Relaxed structures from a DFT study of these cases:
- the H-N pair (interstitial H and interstitial N) in Ta (Im-3m); 108-site supercell
- interstitial H in Ta (Im-3m); 108-site supercell
- interstitial N in Ta (Im-3m); 108-site supercell

They can include metastable forms, forms that only their symmetry keeps from distorting, and reference structures, such as a clean host or a free molecule. Many lattices were held, and may come from another functional. Learned potentials proposed many of the starting structures, and made any amorphous part.

A supercell with H in place of Ta (1 H and 107 Ta atoms), relaxed in r2SCAN:
108
Lattice="9.9241 -9.9241 0 9.9241 0 -9.9241 9.9241 0 9.9241" pbc="T T T"
Ta 13.232 -3.308 -9.915
Ta 19.749 -9.825 -9.825
Ta 16.639 -6.715 -9.825
H 18.194 -8.27 -8.27
Ta 14.912 -4.988 -8.27
Ta 11.553 -1.629 -8.27
Ta 16.639 -9.825 -6.715
Ta 19.749 -9.825 -6.715
Ta 16.639 -6.715 -6.715
Ta 19.749 -6.715 -6.715
Ta 13.238 -6.601 -6.601
Ta 9.939 -3.302 -6.601
Ta 13.232 -3.308 -6.625
Ta 16.525 -3.314 -6.601
Ta 13.226 -0.015 -6.601
Ta 14.912 -8.27 -4.988
Ta 21.477 -8.27 -4.988
Ta 11.576 -4.964 -4.964
Ta 14.902 -4.978 -4.978
Ta 18.194 -4.988 -4.988
Ta 14.888 -1.652 -4.964
Ta 8.27 -1.629 -4.988
Ta 11.562 -1.638 -4.978
Ta 18.194 -8.27 -4.856
Ta 13.232 -9.915 -3.308
Ta 23.156 -9.915 -3.308
Ta 9.939 -6.601 -3.302
Ta 13.232 -6.625 -3.308
Ta 16.525 -6.601 -3.314
Ta 19.863 -6.601 -3.314
Ta 23.156 -6.625 -3.308
Ta 6.625 -3.308 -3.308
Ta 9.915 -3.308 -3.308
Ta 13.232 -3.308 -3.308
Ta 16.549 -3.308 -3.308
Ta 19.839 -3.308 -3.308
Ta 6.601 -0.015 -3.314
Ta 9.939 -0.015 -3.314
Ta 16.525 -0.015 -3.302
Ta 14.889 -8.27 -1.651
Ta 18.194 -8.27 -1.663
Ta 21.499 -8.27 -1.651
Ta 14.888 -4.964 -1.652
Ta 18.194 -4.965 -1.651
Ta 21.5 -4.964 -1.652
Ta 4.964 -1.652 -1.652
Ta 8.27 -1.651 -1.651
Ta 11.576 -1.652 -1.652
Ta 11.553 -8.27 -1.629
Ta 24.836 -8.27 -1.629
Ta 8.27 -4.988 -1.629
Ta 11.562 -4.978 -1.638
Ta 14.902 -1.638 -1.638
Ta 18.194 -1.629 -1.629
Ta 16.547 -9.917 0.007
Ta 19.841 -9.917 0.007
Ta 13.226 -6.601 -0.015
Ta 16.547 -6.623 0.007
Ta 19.841 -6.623 0.007
Ta 23.162 -6.601 -0.015
Ta 6.601 -3.314 -0.015
Ta 9.939 -3.314 -0.015
Ta 13.232 -3.308 0.009
Ta 16.525 -3.302 -0.015
Ta 19.863 -3.302 -0.015
Ta 3.302 -0.015 -0.015
Ta 13.238 -0.015 -0.015
Ta 26.563 -9.825 0.099
Ta 9.825 -6.715 0.099
Ta 11.684 -8.27 1.654
Ta 14.877 -8.27 1.654
Ta 18.194 -8.27 1.654
Ta 21.512 -8.27 1.654
Ta 24.704 -8.27 1.654
Ta 11.553 -4.988 1.654
Ta 14.889 -4.965 1.654
Ta 18.194 -4.953 1.654
Ta 21.499 -4.965 1.654
Ta 8.27 -4.856 1.654
Ta 18.194 -1.76 1.654
Ta 4.965 -1.651 1.654
Ta 8.27 -1.663 1.654
Ta 11.575 -1.651 1.654
Ta 14.912 -1.629 1.654
Ta 16.547 -9.917 3.301
Ta 19.841 -9.917 3.301
Ta 13.226 -6.601 3.323
Ta 16.547 -6.623 3.301
Ta 19.841 -6.623 3.301
Ta 9.939 -3.314 3.323
Ta 13.232 -3.308 3.299
Ta 16.525 -3.302 3.323
Ta 13.238 -0.015 3.323
Ta 11.562 -4.978 4.946
Ta 14.902 -1.638 4.946
Ta 14.889 -8.27 4.959
Ta 18.194 -8.27 4.971
Ta 21.499 -8.27 4.959
Ta 14.888 -4.964 4.96
Ta 18.194 -4.965 4.959
Ta 8.27 -1.651 4.959
Ta 11.576 -1.652 4.96
Ta 16.525 -6.601 6.622
Ta 13.232 -3.308 6.616
Ta 9.939 -0.015 6.622
Ta 18.194 -8.27 8.164
Ta 14.902 -4.978 8.286
Ta 11.562 -1.638 8.286

A supercell with interstitial H (1 H and 108 Ta atoms), relaxed in r2SCAN:
109
Lattice="9.9241 -9.9241 0 9.9241 0 -9.9241 9.9241 0 9.9241" pbc="T T T"
Ta 18.199 -8.25 -8.27
Ta 14.886 -4.96 -8.27
Ta 11.566 -1.666 -8.27
Ta 16.55 -9.881 -6.606
Ta 13.225 -6.593 -6.609
Ta 16.547 -6.593 -6.609
Ta 13.229 -3.308 -6.613
Ta 9.916 -0.002 -6.618
Ta 13.225 -0.023 -6.609
Ta 18.196 -8.26 -4.96
Ta 21.5 -8.28 -4.96
Ta 14.886 -8.25 -4.957
Ta 11.574 -4.958 -4.958
Ta 18.198 -4.958 -4.958
Ta 14.886 -4.95 -4.95
Ta 8.266 -1.657 -4.966
Ta 11.574 -1.658 -4.958
Ta 14.886 -1.666 -4.95
Ta 19.848 -9.922 -3.308
Ta 13.234 -6.614 -3.3
Ta 16.538 -6.614 -3.3
Ta 19.848 -6.618 -3.308
Ta 9.924 -3.308 -3.308
Ta 13.23 -3.308 -3.292
Ta 16.542 -3.308 -3.292
Ta 6.614 -0.002 -3.316
Ta 13.234 -0.002 -3.3
Ta 16.538 -0.002 -3.3
Ta 11.576 -8.28 -1.656
Ta 14.886 -8.29 -1.659
Ta 18.196 -8.28 -1.656
Ta 21.5 -8.26 -1.656
Ta 24.81 -8.25 -1.659
Ta 8.274 -4.958 -1.658
Ta 21.498 -4.958 -1.658
Ta 4.962 -1.666 -1.666
Ta 8.274 -1.658 -1.658
Ta 11.582 -4.959 -1.65
Ta 14.886 -4.969 -1.642
Ta 18.19 -4.959 -1.65
Ta 11.582 -1.657 -1.65
Ta 18.19 -1.657 -1.65
Ta 14.886 -1.647 -1.642
Ta 23.146 -9.881 -0.01
Ta 26.474 -9.881 -0.01
Ta 13.222 -6.659 -0.01
Ta 16.55 -6.659 -0.01
Ta 6.623 -6.593 -0.007
Ta 9.932 -6.614 0.002
Ta 19.841 -6.614 0.002
Ta 23.149 -6.593 -0.007
Ta 6.619 -3.308 -0.003
Ta 9.94 -3.308 -0.002
Ta 13.235 -3.308 0.003
Ta 16.537 -3.308 0.003
Ta 19.832 -3.308 -0.002
Ta 3.301 -0.023 -0.007
Ta 6.623 -0.023 -0.007
Ta 9.932 -0.002 0.002
Ta 19.841 -0.002 0.002
Ta 11.573 -8.29 1.654
Ta 14.886 -8.317 1.654
Ta 18.199 -8.29 1.654
Ta 21.497 -8.25 1.654
Ta 24.81 -8.224 1.654
Ta 14.886 -5.143 1.654
Ta 11.59 -4.969 1.654
Ta 18.182 -4.969 1.654
Ta 8.282 -4.95 1.654
Ta 21.49 -4.95 1.654
H 14.886 -3.308 1.654
Ta 4.962 -1.656 1.654
Ta 8.282 -1.666 1.654
Ta 11.59 -1.647 1.654
Ta 18.182 -1.647 1.654
Ta 14.886 -1.473 1.654
Ta 23.146 -9.881 3.318
Ta 13.222 -6.659 3.318
Ta 16.55 -6.659 3.318
Ta 9.932 -6.614 3.306
Ta 19.841 -6.614 3.306
Ta 6.619 -3.308 3.311
Ta 9.94 -3.308 3.31
Ta 13.235 -3.308 3.305
Ta 16.537 -3.308 3.305
Ta 19.832 -3.308 3.31
Ta 6.623 -0.023 3.315
Ta 9.932 -0.002 3.306
Ta 14.886 -4.969 4.95
Ta 14.886 -1.647 4.95
Ta 14.886 -8.29 4.967
Ta 18.196 -8.28 4.964
Ta 21.5 -8.26 4.964
Ta 11.582 -4.959 4.958
Ta 18.19 -4.959 4.958
Ta 8.274 -1.658 4.966
Ta 11.582 -1.657 4.958
Ta 19.848 -9.922 6.616
Ta 13.234 -6.614 6.608
Ta 16.538 -6.614 6.608
Ta 19.848 -6.618 6.616
Ta 9.924 -3.308 6.616
Ta 13.23 -3.308 6.6
Ta 16.542 -3.308 6.6
Ta 13.234 -0.002 6.608
Ta 18.196 -8.26 8.268
Ta 14.886 -4.95 8.258
Ta 11.574 -1.658 8.266
Ta 13.229 -3.308 9.921

A supercell with N in place of Ta (1 N and 107 Ta atoms), relaxed in r2SCAN:
108
Lattice="9.9241 -9.9241 0 9.9241 0 -9.9241 9.9241 0 9.9241" pbc="T T T"
Ta 13.232 -3.308 -9.919
Ta 19.753 -9.829 -9.829
Ta 16.635 -6.711 -9.829
N 18.194 -8.27 -8.27
Ta 14.925 -5 -8.27
Ta 11.54 -1.616 -8.27
Ta 16.635 -9.829 -6.711
Ta 19.753 -9.829 -6.711
Ta 16.635 -6.711 -6.711
Ta 19.753 -6.711 -6.711
Ta 13.234 -6.603 -6.603
Ta 9.937 -3.306 -6.603
Ta 13.232 -3.308 -6.621
Ta 16.527 -3.31 -6.603
Ta 13.23 -0.013 -6.603
Ta 14.925 -8.27 -5
Ta 21.464 -8.27 -5
Ta 11.577 -4.963 -4.963
Ta 14.907 -4.983 -4.983
Ta 18.194 -5 -5
Ta 14.887 -1.653 -4.963
Ta 8.27 -1.616 -5
Ta 11.558 -1.634 -4.983
Ta 18.194 -8.27 -4.85
Ta 13.232 -9.919 -3.308
Ta 23.156 -9.919 -3.308
Ta 9.937 -6.603 -3.306
Ta 13.232 -6.621 -3.308
Ta 16.527 -6.603 -3.31
Ta 19.861 -6.603 -3.31
Ta 23.156 -6.621 -3.308
Ta 6.621 -3.308 -3.308
Ta 9.919 -3.308 -3.308
Ta 13.232 -3.308 -3.308
Ta 16.545 -3.308 -3.308
Ta 19.844 -3.308 -3.308
Ta 6.603 -0.013 -3.31
Ta 9.937 -0.013 -3.31
Ta 16.527 -0.013 -3.306
Ta 14.888 -8.27 -1.652
Ta 18.194 -8.27 -1.664
Ta 21.5 -8.27 -1.652
Ta 14.887 -4.963 -1.653
Ta 18.194 -4.964 -1.652
Ta 21.501 -4.963 -1.653
Ta 4.963 -1.653 -1.653
Ta 8.27 -1.652 -1.652
Ta 11.577 -1.653 -1.653
Ta 11.54 -8.27 -1.616
Ta 24.849 -8.27 -1.616
Ta 8.27 -5 -1.616
Ta 11.558 -4.983 -1.634
Ta 14.907 -1.634 -1.634
Ta 18.194 -1.616 -1.616
Ta 16.548 -9.916 0.008
Ta 19.84 -9.916 0.008
Ta 13.23 -6.603 -0.013
Ta 16.548 -6.624 0.008
Ta 19.84 -6.624 0.008
Ta 23.159 -6.603 -0.013
Ta 6.603 -3.31 -0.013
Ta 9.937 -3.31 -0.013
Ta 13.232 -3.308 0.005
Ta 16.527 -3.306 -0.013
Ta 19.861 -3.306 -0.013
Ta 3.306 -0.013 -0.013
Ta 13.234 -0.013 -0.013
Ta 26.559 -9.829 0.095
Ta 9.829 -6.711 0.095
Ta 11.69 -8.27 1.654
Ta 14.876 -8.27 1.654
Ta 18.194 -8.27 1.654
Ta 21.512 -8.27 1.654
Ta 24.698 -8.27 1.654
Ta 11.54 -5 1.654
Ta 14.888 -4.964 1.654
Ta 18.194 -4.952 1.654
Ta 21.5 -4.964 1.654
Ta 8.27 -4.85 1.654
Ta 18.194 -1.766 1.654
Ta 4.964 -1.652 1.654
Ta 8.27 -1.664 1.654
Ta 11.576 -1.652 1.654
Ta 14.925 -1.616 1.654
Ta 16.548 -9.916 3.3
Ta 19.84 -9.916 3.3
Ta 13.23 -6.603 3.321
Ta 16.548 -6.624 3.3
Ta 19.84 -6.624 3.3
Ta 9.937 -3.31 3.321
Ta 13.232 -3.308 3.303
Ta 16.527 -3.306 3.321
Ta 13.234 -0.013 3.321
Ta 11.558 -4.983 4.942
Ta 14.907 -1.634 4.942
Ta 14.888 -8.27 4.96
Ta 18.194 -8.27 4.972
Ta 21.5 -8.27 4.96
Ta 14.887 -4.963 4.961
Ta 18.194 -4.964 4.96
Ta 8.27 -1.652 4.96
Ta 11.577 -1.653 4.961
Ta 16.527 -6.603 6.618
Ta 13.232 -3.308 6.616
Ta 9.937 -0.013 6.618
Ta 18.194 -8.27 8.158
Ta 14.907 -4.983 8.291
Ta 11.558 -1.634 8.291

A supercell with N in place of Ta (1 N and 107 Ta atoms), relaxed in r2SCAN:
108
Lattice="9.9241 -9.9241 0 9.9241 0 -9.9241 9.9241 0 9.9241" pbc="T T T"
Ta 19.778 -9.888 -9.854
Ta 16.697 -6.696 -9.767
N 18.194 -6.687 -8.27
Ta 14.897 -4.962 -8.27
Ta 11.553 -1.645 -8.27
Ta 16.697 -6.696 -6.773
Ta 19.691 -6.696 -6.773
Ta 16.61 -9.888 -6.686
Ta 19.778 -9.888 -6.686
Ta 13.246 -6.612 -6.602
Ta 9.94 -3.329 -6.6
Ta 13.226 -3.31 -6.617
Ta 16.492 -3.265 -6.567
Ta 13.217 -0.015 -6.605
Ta 14.915 -8.285 -4.991
Ta 21.473 -8.285 -4.991
Ta 11.581 -4.974 -4.959
Ta 14.894 -4.986 -4.97
Ta 18.194 -4.962 -4.972
Ta 11.559 -1.651 -4.981
Ta 8.27 -1.645 -4.987
Ta 14.88 -1.646 -4.956
Ta 18.194 -8.278 -4.89
Ta 9.938 -6.612 -3.294
Ta 13.232 -6.629 -3.308
Ta 16.526 -6.612 -3.322
Ta 19.862 -6.612 -3.322
Ta 23.156 -6.629 -3.308
Ta 9.923 -3.31 -3.314
Ta 13.232 -3.317 -3.308
Ta 16.541 -3.31 -3.302
Ta 19.847 -3.31 -3.302
Ta 3.308 0 -3.308
Ta 6.605 -0.015 -3.323
Ta 9.936 -0.015 -3.323
Ta 13.232 0 -3.308
Ta 16.529 -0.015 -3.293
Ta 14.884 -8.267 -1.656
Ta 18.194 -8.263 -1.68
Ta 21.504 -8.267 -1.656
Ta 14.883 -4.974 -1.657
Ta 18.194 -4.978 -1.665
Ta 21.505 -4.974 -1.657
Ta 4.956 -1.646 -1.66
Ta 8.27 -1.633 -1.674
Ta 11.584 -1.646 -1.66
Ta 11.549 -8.285 -1.625
Ta 24.839 -8.285 -1.625
Ta 8.27 -4.962 -1.644
Ta 11.57 -4.986 -1.646
Ta 14.905 -1.651 -1.635
Ta 18.194 -1.645 -1.629
Ta 16.535 -9.902 -0.005
Ta 19.854 -9.902 -0.005
Ta 13.218 -6.612 -0.014
Ta 16.547 -6.628 0.007
Ta 19.841 -6.628 0.007
Ta 23.17 -6.612 -0.014
Ta 6.567 -3.265 -0.049
Ta 9.973 -3.265 -0.049
Ta 13.238 -3.31 0.001
Ta 16.524 -3.329 -0.016
Ta 19.864 -3.329 -0.016
Ta 23.15 -3.31 0.001
Ta 3.293 -0.015 -0.011
Ta 13.247 -0.015 -0.011
Ta 26.534 -9.888 0.07
Ta 9.767 -6.696 0.157
Ta 11.65 -8.278 1.654
Ta 14.86 -8.263 1.654
Ta 18.194 -8.274 1.654
Ta 21.528 -8.263 1.654
Ta 24.738 -8.278 1.654
Ta 11.568 -4.962 1.654
Ta 14.875 -4.978 1.654
Ta 18.194 -4.971 1.654
Ta 21.513 -4.978 1.654
Ta 8.27 -4.567 1.654
Ta 18.194 -1.769 1.654
Ta 4.942 -1.633 1.654
Ta 8.27 -1.633 1.654
Ta 11.598 -1.633 1.654
Ta 14.911 -1.645 1.654
Ta 16.535 -9.902 3.313
Ta 19.854 -9.902 3.313
Ta 13.218 -6.612 3.322
Ta 16.547 -6.628 3.301
Ta 19.841 -6.628 3.301
Ta 13.238 -3.31 3.307
Ta 16.524 -3.329 3.324
Ta 13.247 -0.015 3.319
Ta 9.973 -3.265 3.357
Ta 14.905 -1.651 4.943
Ta 14.884 -8.267 4.964
Ta 18.194 -8.263 4.988
Ta 21.504 -8.267 4.964
Ta 11.57 -4.986 4.954
Ta 14.883 -4.974 4.965
Ta 18.194 -4.978 4.973
Ta 8.27 -1.633 4.982
Ta 11.584 -1.646 4.968
Ta 16.526 -6.612 6.63
Ta 13.232 -3.317 6.616
Ta 16.541 -3.31 6.61
Ta 9.936 -0.015 6.631
Ta 18.194 -8.278 8.198
Ta 14.894 -4.986 8.278
Ta 11.559 -1.651 8.289

A supercell with interstitial N (1 N and 108 Ta atoms), relaxed in r2SCAN:
109
Lattice="9.9241 -9.9241 0 9.9241 0 -9.9241 9.9241 0 9.9241" pbc="T T T"
Ta 18.202 -8.257 -8.268
Ta 14.886 -4.958 -8.276
Ta 11.592 -1.659 -8.273
Ta 16.555 -9.893 -6.609
Ta 19.861 -9.916 -6.618
Ta 13.237 -6.602 -6.613
Ta 16.535 -6.602 -6.613
Ta 19.835 -6.624 -6.618
Ta 9.939 -3.308 -6.613
Ta 13.237 -3.308 -6.61
Ta 16.536 -3.308 -6.61
Ta 13.237 -0.014 -6.613
Ta 14.886 -8.258 -4.967
Ta 18.195 -8.263 -4.961
Ta 21.502 -8.277 -4.961
Ta 11.585 -4.961 -4.956
Ta 14.886 -4.955 -4.952
Ta 18.187 -4.961 -4.956
Ta 11.585 -1.655 -4.956
Ta 14.886 -1.661 -4.952
Ta 8.315 -1.614 -4.933
Ta 13.24 -9.918 -3.31
Ta 16.532 -9.918 -3.31
Ta 19.854 -9.922 -3.302
Ta 9.93 -6.618 -3.302
Ta 13.242 -6.606 -3.296
Ta 16.53 -6.606 -3.296
Ta 19.843 -6.618 -3.302
Ta 9.929 -3.308 -3.309
Ta 13.24 -3.308 -3.283
Ta 16.532 -3.308 -3.283
Ta 19.843 -3.308 -3.309
Ta 13.242 -0.01 -3.296
Ta 16.53 -0.01 -3.296
Ta 11.576 -8.276 -1.66
Ta 14.886 -8.275 -1.653
Ta 18.196 -8.276 -1.66
Ta 21.5 -8.264 -1.66
Ta 24.81 -8.265 -1.653
Ta 8.26 -4.952 -1.666
Ta 11.572 -4.954 -1.652
Ta 18.2 -4.954 -1.652
Ta 21.512 -4.952 -1.666
Ta 4.962 -1.662 -1.679
Ta 8.26 -1.664 -1.666
Ta 11.572 -1.662 -1.652
Ta 18.2 -1.662 -1.652
Ta 14.886 -4.97 -1.618
Ta 14.886 -1.646 -1.618
Ta 23.116 -9.879 -0.029
Ta 26.504 -9.879 -0.029
Ta 13.192 -6.661 -0.029
Ta 16.58 -6.661 -0.029
Ta 6.615 -6.609 -0.006
Ta 9.918 -6.617 -0.001
Ta 19.855 -6.617 -0.001
Ta 23.157 -6.609 -0.006
Ta 6.609 -3.308 -0.01
Ta 9.912 -3.308 0.005
Ta 13.177 -3.308 -0.034
Ta 16.595 -3.308 -0.034
Ta 19.86 -3.308 0.005
Ta 0.007 0.001 -0.001
Ta 3.309 -0.007 -0.006
Ta 6.615 -0.007 -0.006
Ta 9.918 0.001 -0.001
Ta 14.886 -5.129 1.612
Ta 11.547 -4.977 1.647
Ta 18.225 -4.977 1.647
Ta 4.962 -1.659 1.648
Ta 11.547 -1.639 1.647
Ta 18.225 -1.639 1.647
Ta 14.886 -1.487 1.612
Ta 11.57 -8.283 1.656
Ta 14.886 -8.285 1.651
Ta 18.202 -8.283 1.656
Ta 21.494 -8.257 1.656
Ta 24.81 -8.255 1.651
Ta 8.256 -4.957 1.651
Ta 21.516 -4.957 1.651
Ta 8.256 -1.659 1.651
N 14.886 -3.308 2.481
Ta 19.835 -9.916 3.306
Ta 23.142 -9.893 3.315
Ta 13.217 -6.647 3.315
Ta 16.555 -6.647 3.315
Ta 19.861 -6.624 3.306
Ta 9.909 -3.308 3.311
Ta 13.065 -3.308 3.35
Ta 16.707 -3.308 3.35
Ta 6.611 -0.014 3.311
Ta 14.886 -8.282 4.957
Ta 18.195 -8.277 4.963
Ta 21.502 -8.263 4.963
Ta 11.533 -5.002 4.991
Ta 14.886 -5.017 4.996
Ta 18.239 -5.002 4.991
Ta 8.263 -1.655 4.968
Ta 11.533 -1.614 4.991
Ta 14.886 -1.599 4.996
Ta 19.843 -9.922 6.622
Ta 13.24 -6.622 6.614
Ta 16.532 -6.622 6.614
Ta 13.224 -3.308 6.58
Ta 16.548 -3.308 6.58
Ta 14.886 -4.954 8.245
Ta 18.196 -8.264 8.264
Ta 11.588 -1.664 8.258
Ta 13.239 -3.308 9.914

A supercell with interstitial N (1 N and 108 Ta atoms), relaxed in r2SCAN:
109
Lattice="9.9241 -9.9241 0 9.9241 0 -9.9241 9.9241 0 9.9241" pbc="T T T"
Ta 18.205 -8.238 -8.27
Ta 14.886 -4.958 -8.27
Ta 11.554 -1.676 -8.27
Ta 16.581 -9.851 -6.575
Ta 13.219 -6.579 -6.603
Ta 16.553 -6.579 -6.603
Ta 13.234 -3.308 -6.618
Ta 9.917 -0.003 -6.617
Ta 13.219 -0.037 -6.603
Ta 18.201 -8.253 -4.955
Ta 21.495 -8.287 -4.955
Ta 14.886 -8.238 -4.951
Ta 11.572 -4.947 -4.956
Ta 18.201 -4.947 -4.956
Ta 8.266 -1.657 -4.966
Ta 11.572 -1.669 -4.956
Ta 14.886 -4.94 -4.938
Ta 14.886 -1.676 -4.938
Ta 9.924 -6.612 -3.308
Ta 13.233 -6.613 -3.301
Ta 16.54 -6.613 -3.301
Ta 19.848 -6.612 -3.308
Ta 9.924 -3.308 -3.308
Ta 13.231 -3.308 -3.28
Ta 16.541 -3.308 -3.28
Ta 6.616 -0.003 -3.315
Ta 9.924 -0.004 -3.308
Ta 13.233 -0.003 -3.301
Ta 16.54 -0.003 -3.301
Ta 11.571 -8.287 -1.661
Ta 14.886 -8.302 -1.665
Ta 18.201 -8.287 -1.661
Ta 21.495 -8.253 -1.661
Ta 24.81 -8.238 -1.665
Ta 8.276 -4.947 -1.66
Ta 21.496 -4.947 -1.66
Ta 4.962 -1.676 -1.678
Ta 8.276 -1.669 -1.66
Ta 11.582 -4.959 -1.65
Ta 14.886 -4.986 -1.648
Ta 18.19 -4.959 -1.65
Ta 11.582 -1.657 -1.65
Ta 18.19 -1.657 -1.65
Ta 14.886 -1.63 -1.648
Ta 23.115 -9.851 -0.041
Ta 26.505 -9.851 -0.041
Ta 13.191 -6.689 -0.041
Ta 16.581 -6.689 -0.041
Ta 6.629 -6.579 -0.013
Ta 9.931 -6.613 0.001
Ta 19.842 -6.613 0.001
Ta 23.143 -6.579 -0.013
Ta 3.31 -3.308 0.002
Ta 6.614 -3.308 0.002
Ta 9.952 -3.308 -0.001
Ta 19.82 -3.308 -0.001
Ta 3.295 -0.037 -0.013
Ta 6.629 -0.037 -0.013
Ta 9.931 -0.003 0.001
Ta 19.842 -0.003 0.001
Ta 13.312 -3.308 0.08
Ta 16.46 -3.308 0.08
Ta 11.567 -8.302 1.654
Ta 14.886 -8.338 1.654
Ta 18.205 -8.302 1.654
Ta 21.491 -8.238 1.654
Ta 24.81 -8.202 1.654
Ta 14.886 -5.334 1.654
Ta 11.584 -4.986 1.654
Ta 18.188 -4.986 1.654
Ta 8.294 -4.94 1.654
Ta 21.478 -4.94 1.654
N 14.886 -3.308 1.654
Ta 4.962 -1.658 1.654
Ta 8.294 -1.676 1.654
Ta 11.584 -1.63 1.654
Ta 18.188 -1.63 1.654
Ta 14.886 -1.282 1.654
Ta 13.312 -3.308 3.228
Ta 16.46 -3.308 3.228
Ta 23.115 -9.851 3.349
Ta 13.191 -6.689 3.349
Ta 16.581 -6.689 3.349
Ta 9.931 -6.613 3.308
Ta 19.842 -6.613 3.308
Ta 6.614 -3.308 3.306
Ta 9.952 -3.308 3.309
Ta 19.82 -3.308 3.309
Ta 6.629 -0.037 3.321
Ta 9.931 -0.003 3.308
Ta 14.886 -8.302 4.973
Ta 18.201 -8.287 4.969
Ta 21.495 -8.253 4.969
Ta 11.582 -4.959 4.958
Ta 14.886 -4.986 4.956
Ta 18.19 -4.959 4.958
Ta 8.276 -1.669 4.968
Ta 11.582 -1.657 4.958
Ta 14.886 -1.63 4.956
Ta 13.233 -6.613 6.609
Ta 16.54 -6.613 6.609
Ta 9.924 -3.308 6.616
Ta 13.231 -3.308 6.588
Ta 16.541 -3.308 6.588
Ta 9.924 -0.004 6.616
Ta 13.233 -0.003 6.609
Ta 14.886 -4.94 8.246
Ta 18.201 -8.253 8.263
Ta 11.572 -1.669 8.264

A supercell with interstitial H and interstitial N (1 H, 1 N and 108 Ta atoms), relaxed in r2SCAN:
110
Lattice="9.9241 -9.9241 0 9.9241 0 -9.9241 9.9241 0 9.9241" pbc="T T T"
Ta 13.218 -3.319 -9.886
Ta 18.193 -8.268 -8.267
Ta 14.886 -4.982 -8.247
Ta 11.55 -1.657 -8.248
Ta 19.819 -9.92 -6.616
Ta 16.543 -6.636 -6.612
Ta 13.231 -3.306 -6.614
Ta 13.232 -0.007 -6.614
Ta 18.193 -8.27 -4.963
Ta 21.498 -8.265 -4.976
Ta 11.567 -4.966 -4.979
Ta 14.886 -4.979 -4.98
Ta 18.205 -4.966 -4.979
Ta 11.555 -1.654 -4.982
Ta 14.886 -1.657 -4.964
Ta 14.886 -8.266 -4.936
Ta 8.272 -1.642 -4.927
Ta 19.847 -9.921 -3.308
Ta 23.146 -9.911 -3.342
Ta 13.231 -6.62 -3.312
Ta 16.541 -6.62 -3.312
Ta 19.854 -6.612 -3.316
Ta 9.918 -3.306 -3.309
Ta 13.218 -3.321 -3.341
Ta 16.554 -3.321 -3.341
Ta 13.192 -9.882 -3.236
Ta 16.58 -9.882 -3.236
Ta 6.662 -3.348 -3.235
Ta 21.495 -8.259 -1.67
Ta 24.81 -8.253 -1.685
Ta 11.568 -4.967 -1.673
Ta 14.886 -4.979 -1.685
Ta 18.204 -4.967 -1.673
Ta 11.568 -1.654 -1.687
Ta 14.886 -1.654 -1.719
Ta 18.204 -1.654 -1.687
Ta 11.564 -8.266 -1.64
Ta 14.886 -8.272 -1.631
Ta 18.208 -8.266 -1.64
Ta 8.276 -4.968 -1.637
Ta 21.496 -4.968 -1.637
Ta 4.962 -1.659 -1.591
Ta 8.284 -1.653 -1.62
Ta 23.117 -9.872 -0.074
Ta 26.503 -9.872 -0.074
Ta 13.187 -3.343 -0.089
Ta 16.585 -3.343 -0.089
Ta 13.216 -9.921 0.035
Ta 16.556 -9.921 0.035
Ta 6.617 -6.616 0.004
Ta 9.924 -6.614 0.006
Ta 13.216 -6.642 -0.018
Ta 16.556 -6.642 -0.018
Ta 19.849 -6.614 0.006
Ta 23.155 -6.616 0.004
Ta 6.63 -3.319 0.038
Ta 9.937 -3.307 0.004
Ta 19.835 -3.307 0.004
Ta 9.936 -0.002 0.005
Ta 19.836 -0.002 0.005
Ta 14.886 -1.611 1.291
Ta 24.81 -8.259 1.631
Ta 14.886 -5.078 1.581
Ta 11.586 -1.652 1.633
Ta 18.186 -1.652 1.633
Ta 11.566 -8.272 1.669
Ta 14.886 -8.264 1.669
Ta 18.206 -8.272 1.669
Ta 21.504 -8.268 1.657
Ta 8.28 -4.965 1.671
Ta 11.589 -4.959 1.653
Ta 18.183 -4.959 1.653
Ta 21.492 -4.965 1.671
Ta 4.962 -1.654 1.663
Ta 8.298 -1.657 1.676
H 14.886 -3.358 2.162
Ta 19.878 -9.92 3.309
Ta 9.929 -6.614 3.307
Ta 13.231 -6.605 3.309
Ta 16.541 -6.605 3.309
Ta 19.844 -6.614 3.307
Ta 23.153 -6.636 3.312
Ta 6.617 -3.306 3.31
Ta 9.962 -3.305 3.309
Ta 19.81 -3.305 3.309
Ta 13.286 -3.23 3.321
Ta 16.486 -3.23 3.321
N 14.886 -1.58 3.331
Ta 13.302 -0.06 3.314
Ta 16.47 -0.06 3.314
Ta 6.616 -0.007 3.31
Ta 14.886 -8.252 4.942
Ta 18.198 -8.265 4.948
Ta 8.293 -1.654 4.942
Ta 21.503 -8.27 4.961
Ta 14.886 -4.963 4.994
Ta 11.588 -4.949 4.956
Ta 18.184 -4.949 4.956
Ta 11.576 -1.642 4.997
Ta 14.886 -1.659 5.337
Ta 16.55 -9.911 6.582
Ta 19.85 -9.921 6.616
Ta 13.236 -6.609 6.613
Ta 16.536 -6.609 6.613
Ta 19.843 -6.612 6.608
Ta 9.93 -3.306 6.615
Ta 13.187 -3.348 6.689
Ta 18.201 -8.259 8.254
Ta 14.886 -4.97 8.304
Ta 11.565 -1.653 8.304
